Relaxed structures from a DFT study of interstitial Cl at the 90° Shockley partial in Ge (Fd-3m)

They can include metastable forms and reference structures, such as a clean host or a free molecule. Learned potentials proposed many of the starting structures, and made any amorphous part.

The defect in the dipole's cell (ClGe576, charge +1), relaxed in r2SCAN:
577
Lattice="19.6782 -19.7375 0.0104 21.9969 19.7375 -0.0297 0 0 16.0607" pbc="T T T"
Ge 20.512 -16.855 0.023
Ge 22.793 -16.02 0.019
Ge 15.74 -13.551 0.021
Ge 22.697 -13.564 0.012
Ge 18.06 -12.731 0.02
Ge 24.974 -12.704 0.006
Ge 11.012 -10.299 0.029
Ge 18.024 -10.264 0.013
Ge 24.937 -10.265 -0.001
Ge 20.346 -9.449 0.008
Ge 20.373 -6.986 0.005
Ge 15.732 -6.157 0.003
Ge 22.697 -6.165 -0.003
Ge 29.539 -6.249 -0.002
Ge 8.613 -6.145 0.015
Ge 29.527 -3.822 -0.01
Ge 8.53 -3.669 0.003
Ge 15.833 -3.688 0.001
Ge 22.798 -3.704 -0.004
Ge 3.832 -2.88 0.025
Ge 18.205 -2.878 -0.002
Ge 18.521 -0.426 0.004
Ge 1.14 0.417 0.038
Ge 7.677 2.914 -0.002
Ge 21.153 2.869 -0.005
Ge 35.517 2.863 0.03
Ge 14.36 3.018 0.013
Ge 30.622 3.579 0.034
Ge 23.5 3.7 -0.006
Ge 37.835 3.72 0.006
Ge 16.663 3.764 -0.002
Ge 30.656 6.084 0.016
Ge 16.722 6.2 0
Ge 23.611 6.161 -0.005
Ge 33.006 6.928 0.011
Ge 19.027 7.005 -0.006
Ge 25.953 6.971 0
Ge 25.984 9.441 -0.002
Ge 19.048 9.453 -0.004
Ge 14.453 10.244 0.01
Ge 21.352 10.277 -0.011
Ge 28.317 10.257 0.013
Ge 14.422 12.675 0.036
Ge 21.318 12.733 -0.013
Ge 28.292 12.736 0
Ge 23.621 13.561 -0.01
Ge 23.527 16.021 -0.011
Ge 18.886 16.817 -0.013
Ge 31.818 -3.097 0.079
Ge 3.503 -0.416 0.088
Ge 7.955 0.448 0.077
Ge 13.926 0.641 0.273
Ge 32.247 -0.736 0.431
Ge 34.597 -0.924 1.138
Ge 11.608 0.648 1.304
Ge 11.046 3 1.84
Ge 12.198 -6.082 1.947
Ge 12.234 -3.577 1.877
Ge 35.184 -3.134 1.941
Ge 28.787 -0.472 1.931
Ge 24.341 0.403 1.926
Ge 8.716 7.057 1.934
Ge 17.056 -16.826 2.036
Ge 19.355 -16.005 2.032
Ge 19.244 -13.546 2.025
Ge 26.124 -13.533 1.999
Ge 14.517 -12.781 2.031
Ge 21.546 -12.728 2.017
Ge 14.506 -10.286 2.018
Ge 21.505 -10.271 2.012
Ge 28.369 -10.261 1.976
Ge 16.847 -9.455 2.024
Ge 30.683 -9.515 1.993
Ge 9.84 -9.437 2.034
Ge 23.808 -9.442 2.009
Ge 30.661 -7.101 1.994
Ge 16.876 -6.977 2.023
Ge 23.829 -6.991 2.006
Ge 9.846 -6.927 2.018
Ge 19.221 -6.167 2.015
Ge 26.138 -6.179 1.994
Ge 5.035 -3.69 2.039
Ge 19.325 -3.7 2.016
Ge 26.221 -3.725 1.995
Ge 21.674 -2.875 2.001
Ge 28.534 -2.934 2.02
Ge 7.357 -2.828 2.048
Ge 14.678 -2.816 1.986
Ge 21.967 -0.421 1.982
Ge 17.491 0.424 2.033
Ge 39.387 0.447 1.972
Ge 4.268 2.884 2.02
Ge 17.72 2.88 2.01
Ge 24.659 2.856 1.987
Ge 27.056 3.639 1.983
Ge 20.041 3.705 2.004
Ge 6.513 3.764 1.982
Ge 13.275 3.897 1.994
Ge 34.178 6.05 2.023
Ge 27.132 6.122 1.994
Ge 20.147 6.161 2.001
Ge 13.3 6.301 2.005
Ge 29.494 6.916 2.038
Ge 15.609 7.033 2.007
Ge 22.467 6.992 2
Ge 29.511 9.422 2.017
Ge 15.609 9.461 2.015
Ge 22.501 9.454 2.001
Ge 17.902 10.28 2.004
Ge 24.822 10.277 2.002
Ge 17.863 12.725 2
Ge 24.797 12.745 2.001
Ge 20.154 13.546 1.997
Ge 27.117 13.578 2.006
Ge 20.061 15.997 1.987
Ge 22.335 16.847 1.994
Ge 22.029 19.311 2.006
Ge 32.944 -6.305 2.08
Ge 32.89 -3.884 2.12
Ge 15.178 -0.385 2.082
Ge 4.673 0.433 2.096
Ge 31.716 2.738 2.103
Ge 34.187 3.516 2.053
Ge 7.088 -0.357 2.202
Ge 31.089 0.321 2.353
Cl 34.167 0.072 3.158
Ge 11.743 -0.357 3.607
Ge 11.131 -2.765 3.912
Ge 27.669 0.369 3.924
Ge 9.891 3.852 3.861
Ge 9.876 6.275 3.918
Ge 20.521 -16.846 4.042
Ge 22.8 -16.008 4.038
Ge 22.696 -13.558 4.027
Ge 15.768 -13.511 4.036
Ge 18.085 -12.711 4.034
Ge 24.983 -12.729 4.017
Ge 11.01 -10.3 4.038
Ge 18.039 -10.253 4.027
Ge 24.939 -10.286 4.013
Ge 27.231 -9.471 3.992
Ge 13.337 -9.424 4.018
Ge 20.358 -9.444 4.021
Ge 20.381 -6.987 4.017
Ge 27.228 -7.044 4.001
Ge 13.352 -6.919 3.99
Ge 29.539 -6.316 4.001
Ge 22.699 -6.162 4.012
Ge 8.683 -6.056 4.035
Ge 15.714 -6.128 4.029
Ge 29.56 -3.911 4.009
Ge 22.797 -3.707 4.006
Ge 36.321 -3.728 4.03
Ge 15.788 -3.647 4.033
Ge 8.671 -3.534 4.027
Ge 3.801 -2.888 4.036
Ge 18.182 -2.863 4.025
Ge 25.117 -2.887 3.998
Ge 38.324 -0.463 3.961
Ge 3.478 -0.424 4.045
Ge 25.351 -0.431 3.973
Ge 1.151 0.429 4.023
Ge 20.871 0.416 4.024
Ge 28.166 2.802 4.029
Ge 14.296 2.907 3.978
Ge 21.166 2.87 4.007
Ge 7.626 3.015 4.016
Ge 16.608 3.71 4.012
Ge 23.515 3.697 3.995
Ge 37.895 3.778 4.023
Ge 16.7 6.164 4.012
Ge 23.623 6.164 4
Ge 33.003 6.926 4.031
Ge 19.009 6.982 4.006
Ge 25.968 6.977 3.997
Ge 12.163 7.069 4.01
Ge 19.037 9.434 4.005
Ge 12.153 9.488 4.013
Ge 26.004 9.457 4.002
Ge 14.466 10.248 4.029
Ge 21.34 10.267 4.008
Ge 28.342 10.293 4.014
Ge 21.307 12.724 4.008
Ge 28.339 12.79 4.007
Ge 16.706 13.547 4.008
Ge 23.609 13.551 4.006
Ge 23.505 16.009 4.003
Ge 18.917 16.817 4.004
Ge 18.499 -0.41 4.08
Ge 14.037 0.445 4.061
Ge 35.572 2.995 4.086
Ge 30.616 3.558 4.14
Ge 30.652 6.07 4.078
Ge 14.441 12.674 4.058
Ge 31.788 -3.01 4.163
Ge 8.053 0.627 4.304
Ge 36.119 0.599 4.398
Ge 31.236 -0.655 4.7
Ge 10.363 0.638 5.343
Ge 28.922 -0.651 5.739
Ge 10.925 2.98 5.87
Ge 19.238 -13.553 6.047
Ge 26.128 -13.51 6.039
Ge 14.564 -12.72 6.047
Ge 21.542 -12.735 6.039
Ge 21.498 -10.279 6.032
Ge 28.388 -10.258 5.994
Ge 14.532 -10.246 6.026
Ge 23.8 -9.456 6.021
Ge 30.688 -9.46 6.028
Ge 9.837 -9.441 6.045
Ge 16.867 -9.436 6.033
Ge 16.892 -6.969 6.026
Ge 23.815 -7.009 6.02
Ge 30.682 -7.038 6.033
Ge 9.844 -6.936 6.039
Ge 19.234 -6.163 6.023
Ge 26.12 -6.207 6.009
Ge 12.192 -6.088 6.014
Ge 26.176 -3.771 6.009
Ge 5.017 -3.712 6.032
Ge 19.339 -3.703 6.02
Ge 12.22 -3.586 5.987
Ge 28.479 -3.027 5.991
Ge 21.685 -2.874 6.014
Ge 35.179 -2.902 6.04
Ge 7.318 -2.824 6.023
Ge 21.98 -0.422 6.023
Ge 24.312 0.422 5.997
Ge 39.398 0.433 6.003
Ge 4.277 2.9 6.035
Ge 17.707 2.872 6.021
Ge 24.634 2.873 6.013
Ge 13.236 3.74 5.994
Ge 20.038 3.697 6.012
Ge 27.008 3.683 6.011
Ge 6.527 3.793 6.045
Ge 13.269 6.185 6
Ge 20.144 6.159 6.012
Ge 27.112 6.153 6.015
Ge 8.737 7.046 5.953
Ge 15.575 6.988 6.019
Ge 22.469 6.981 6.009
Ge 29.467 6.959 6.048
Ge 15.593 9.429 6.032
Ge 22.501 9.444 6.012
Ge 29.5 9.449 6.028
Ge 17.892 10.254 6.008
Ge 24.822 10.263 6.012
Ge 17.863 12.701 6.003
Ge 24.791 12.73 6.01
Ge 20.15 13.547 6.015
Ge 27.109 13.559 6.013
Ge 20.064 16.004 6.027
Ge 22.344 16.85 6.015
Ge 22.074 19.321 6.014
Ge 17.05 -16.836 6.067
Ge 19.351 -16.014 6.057
Ge 32.982 -6.257 6.075
Ge 32.954 -3.83 6.123
Ge 14.632 -2.814 6.066
Ge 6.807 -0.386 6.132
Ge 4.506 0.433 6.075
Ge 17.321 0.429 6.09
Ge 32.003 2.81 6.138
Ge 34.318 3.716 6.104
Ge 34.233 6.182 6.052
Ge 34.957 -0.435 6.218
Ge 14.895 -0.346 6.2
Ge 32.629 0.396 6.427
Ge 10.23 -0.391 7.621
Ge 27.925 0.345 7.824
Ge 10.851 -2.802 7.918
Ge 25.505 -0.434 7.941
Ge 9.893 3.839 7.91
Ge 22.705 -13.556 8.046
Ge 24.982 -12.692 8.038
Ge 18.026 -10.26 8.046
Ge 24.95 -10.25 8.031
Ge 13.346 -9.444 8.035
Ge 20.348 -9.445 8.039
Ge 27.252 -9.435 8.003
Ge 13.378 -6.958 8.007
Ge 20.374 -6.984 8.037
Ge 27.267 -6.996 8.016
Ge 15.732 -6.154 8.035
Ge 22.698 -6.163 8.028
Ge 29.574 -6.197 8.035
Ge 8.612 -6.143 8.044
Ge 29.603 -3.752 8.039
Ge 36.331 -3.799 8.012
Ge 8.529 -3.668 8.032
Ge 15.832 -3.686 8.032
Ge 22.798 -3.702 8.026
Ge 18.203 -2.877 8.027
Ge 25.129 -2.879 8.012
Ge 18.521 -0.425 8.034
Ge 38.363 -0.434 8.033
Ge 20.855 0.417 8.01
Ge 28.207 2.811 7.976
Ge 7.677 2.916 8.028
Ge 21.153 2.869 8.023
Ge 14.361 3.017 8.042
Ge 23.5 3.701 8.021
Ge 16.663 3.763 8.026
Ge 30.65 6.096 8.044
Ge 16.723 6.199 8.027
Ge 23.611 6.162 8.023
Ge 9.868 6.261 7.962
Ge 12.167 7.033 8.002
Ge 19.027 7.008 8.019
Ge 25.953 6.971 8.026
Ge 32.992 6.961 8.047
Ge 25.984 9.441 8.026
Ge 12.16 9.453 8.006
Ge 19.046 9.458 8.02
Ge 14.459 10.25 8.041
Ge 21.352 10.277 8.02
Ge 28.317 10.258 8.039
Ge 21.318 12.733 8.022
Ge 28.291 12.737 8.027
Ge 16.72 13.503 8.011
Ge 23.622 13.56 8.02
Ge 23.526 16.021 8.024
Ge 18.9 16.834 8.029
Ge 20.524 -16.85 8.065
Ge 22.802 -16.013 8.054
Ge 15.746 -13.548 8.059
Ge 18.064 -12.726 8.055
Ge 11.006 -10.277 8.062
Ge 3.832 -2.88 8.057
Ge 3.513 -0.415 8.125
Ge 1.156 0.422 8.089
Ge 7.953 0.448 8.106
Ge 36.071 0.405 8.15
Ge 35.541 2.841 8.1
Ge 30.62 3.593 8.062
Ge 37.843 3.725 8.055
Ge 14.433 12.682 8.071
Ge 31.914 -2.986 8.165
Ge 13.926 0.64 8.302
Ge 32.466 -0.643 8.702
Ge 11.607 0.647 9.334
Ge 12.233 -3.575 9.908
Ge 34.742 -0.644 9.857
Ge 11.046 2.999 9.87
Ge 26.129 -13.529 10.03
Ge 21.545 -12.729 10.05
Ge 14.503 -10.29 10.05
Ge 21.505 -10.272 10.043
Ge 28.376 -10.255 10.006
Ge 30.69 -9.505 10.022
Ge 23.808 -9.44 10.04
Ge 30.678 -7.088 10.024
Ge 23.83 -6.989 10.035
Ge 19.218 -6.168 10.045
Ge 26.14 -6.173 10.023
Ge 12.197 -6.078 9.979
Ge 19.321 -3.701 10.046
Ge 26.225 -3.719 10.021
Ge 35.213 -3.03 10.038
Ge 21.668 -2.875 10.029
Ge 14.678 -2.814 10.017
Ge 28.772 -0.451 9.958
Ge 21.962 -0.42 10.012
Ge 24.334 0.406 9.955
Ge 39.403 0.424 10.048
Ge 17.72 2.88 10.039
Ge 24.656 2.858 10.016
Ge 27.05 3.644 10.011
Ge 20.042 3.704 10.032
Ge 6.517 3.767 10.014
Ge 13.275 3.895 10.023
Ge 27.128 6.126 10.023
Ge 34.159 6.069 10.044
Ge 20.148 6.16 10.026
Ge 13.302 6.299 10.033
Ge 15.612 7.029 10.035
Ge 22.468 6.991 10.03
Ge 8.72 7.062 9.964
Ge 29.507 9.429 10.046
Ge 15.614 9.455 10.042
Ge 22.502 9.453 10.031
Ge 17.905 10.275 10.031
Ge 24.823 10.276 10.031
Ge 17.868 12.719 10.03
Ge 24.798 12.743 10.032
Ge 20.155 13.55 10.031
Ge 27.118 13.577 10.036
Ge 20.057 16.001 10.032
Ge 22.336 16.844 10.031
Ge 17.062 -16.851 10.075
Ge 19.354 -16.009 10.07
Ge 19.243 -13.552 10.058
Ge 14.507 -12.787 10.063
Ge 16.842 -9.458 10.055
Ge 9.835 -9.426 10.068
Ge 16.874 -6.979 10.054
Ge 9.843 -6.92 10.05
Ge 32.965 -6.299 10.114
Ge 5.036 -3.692 10.07
Ge 28.536 -2.915 10.051
Ge 7.357 -2.829 10.079
Ge 15.179 -0.385 10.113
Ge 4.681 0.434 10.131
Ge 17.492 0.424 10.063
Ge 31.703 2.77 10.137
Ge 4.274 2.885 10.054
Ge 34.165 3.55 10.067
Ge 29.488 6.926 10.067
Ge 22.041 19.307 10.054
Ge 32.951 -3.879 10.163
Ge 7.092 -0.358 10.233
Ge 31.057 0.366 10.39
Ge 11.743 -0.357 11.638
Ge 11.131 -2.764 11.943
Ge 35.771 0.36 11.878
Ge 9.892 3.849 11.891
Ge 9.875 6.271 11.947
Ge 24.982 -12.731 12.047
Ge 24.937 -10.289 12.042
Ge 20.343 -9.46 12.05
Ge 27.229 -9.473 12.021
Ge 13.335 -9.423 12.047
Ge 20.372 -6.999 12.046
Ge 27.225 -7.047 12.028
Ge 13.351 -6.919 12.021
Ge 29.535 -6.321 12.025
Ge 22.69 -6.169 12.039
Ge 29.555 -3.917 12.03
Ge 22.788 -3.712 12.032
Ge 25.106 -2.888 12.02
Ge 25.338 -0.431 12.003
Ge 38.183 -0.442 11.978
Ge 27.652 0.377 11.953
Ge 35.491 2.83 12.035
Ge 14.296 2.906 12.008
Ge 21.165 2.872 12.038
Ge 7.628 3.012 12.047
Ge 16.608 3.709 12.042
Ge 23.515 3.697 12.026
Ge 37.815 3.689 12.037
Ge 16.7 6.162 12.042
Ge 23.623 6.164 12.032
Ge 19.012 6.974 12.033
Ge 25.968 6.977 12.03
Ge 12.162 7.063 12.038
Ge 19.042 9.423 12.029
Ge 12.152 9.479 12.041
Ge 26.003 9.457 12.034
Ge 21.342 10.265 12.039
Ge 28.341 10.293 12.046
Ge 21.31 12.722 12.038
Ge 28.339 12.79 12.039
Ge 16.716 13.51 12.047
Ge 23.612 13.548 12.037
Ge 23.507 16.006 12.036
Ge 18.896 16.842 12.033
Ge 20.523 -16.851 12.075
Ge 22.8 -16.01 12.07
Ge 15.731 -13.579 12.063
Ge 22.695 -13.56 12.057
Ge 18.052 -12.747 12.061
Ge 11.006 -10.295 12.068
Ge 18.022 -10.281 12.055
Ge 8.683 -6.055 12.069
Ge 15.713 -6.128 12.059
Ge 36.33 -3.785 12.065
Ge 15.787 -3.646 12.064
Ge 8.671 -3.534 12.06
Ge 3.803 -2.89 12.068
Ge 18.181 -2.862 12.056
Ge 3.486 -0.426 12.08
Ge 18.499 -0.409 12.111
Ge 1.163 0.425 12.062
Ge 14.037 0.445 12.091
Ge 20.871 0.417 12.056
Ge 28.155 2.809 12.058
Ge 30.641 6.087 12.108
Ge 32.994 6.935 12.057
Ge 14.467 10.228 12.057
Ge 14.448 12.646 12.084
Ge 31.785 -3.021 12.168
Ge 30.594 3.585 12.166
Ge 8.055 0.625 12.336
Ge 31.21 -0.666 12.646
Ge 10.364 0.637 13.375
Ge 28.915 -0.663 13.75
Ge 10.926 2.978 13.901
Ge 28.381 -10.269 14.022
Ge 23.793 -9.463 14.048
Ge 23.807 -7.016 14.047
Ge 26.11 -6.214 14.034
Ge 12.192 -6.089 14.045
Ge 26.157 -3.777 14.029
Ge 19.338 -3.705 14.05
Ge 12.221 -3.586 14.018
Ge 28.458 -3.039 14.004
Ge 21.684 -2.875 14.044
Ge 35.151 -2.931 14.043
Ge 34.88 -0.448 13.958
Ge 24.312 0.421 14.032
Ge 39.351 0.407 13.989
Ge 24.634 2.873 14.046
Ge 13.236 3.738 14.025
Ge 20.038 3.697 14.044
Ge 27.007 3.683 14.046
Ge 13.268 6.182 14.03
Ge 20.144 6.158 14.045
Ge 8.734 7.038 13.981
Ge 22.469 6.98 14.042
Ge 22.501 9.442 14.043
Ge 17.899 10.225 14.036
Ge 24.823 10.262 14.044
Ge 17.878 12.661 14.024
Ge 24.792 12.729 14.042
Ge 20.149 13.548 14.042
Ge 27.11 13.558 14.046
Ge 20.059 16.008 14.041
Ge 22.341 16.848 14.043
Ge 22.042 19.314 14.027
Ge 17.023 -16.865 14.077
Ge 19.326 -16.027 14.078
Ge 19.227 -13.567 14.071
Ge 26.125 -13.516 14.068
Ge 14.553 -12.737 14.067
Ge 21.531 -12.744 14.066
Ge 14.527 -10.258 14.051
Ge 21.49 -10.287 14.06
Ge 30.681 -9.476 14.054
Ge 9.839 -9.445 14.08
Ge 16.861 -9.445 14.06
Ge 30.669 -7.058 14.056
Ge 16.89 -6.975 14.054
Ge 9.845 -6.938 14.073
Ge 32.972 -6.292 14.089
Ge 19.231 -6.167 14.053
Ge 32.935 -3.875 14.123
Ge 5.019 -3.714 14.063
Ge 7.32 -2.825 14.056
Ge 14.632 -2.813 14.097
Ge 21.979 -0.423 14.056
Ge 4.511 0.431 14.107
Ge 17.321 0.429 14.121
Ge 31.974 2.81 14.147
Ge 4.277 2.897 14.065
Ge 17.706 2.873 14.054
Ge 34.3 3.673 14.069
Ge 6.526 3.789 14.075
Ge 34.229 6.149 14.058
Ge 27.112 6.153 14.05
Ge 15.575 6.982 14.052
Ge 29.466 6.962 14.086
Ge 15.593 9.42 14.064
Ge 29.499 9.45 14.064
Ge 6.81 -0.387 14.166
Ge 14.895 -0.346 14.231
Ge 32.57 0.388 14.325
Ge 10.232 -0.391 15.654
Ge 10.852 -2.803 15.95
Ge 27.941 0.334 15.854
Ge 36.06 0.454 15.888
Ge 9.893 3.837 15.941
Ge 27.236 -9.459 16.03
Ge 13.378 -6.962 16.035
Ge 27.238 -7.027 16.042
Ge 36.332 -3.858 15.989
Ge 25.13 -2.883 16.042
Ge 38.334 -0.451 16.029
Ge 25.513 -0.438 15.972
Ge 20.855 0.417 16.043
Ge 28.209 2.802 16.01
Ge 9.866 6.258 15.992
Ge 12.164 7.028 16.032
Ge 12.154 9.447 16.036
Ge 16.723 13.456 16.017
Ge 13.347 -9.45 16.062
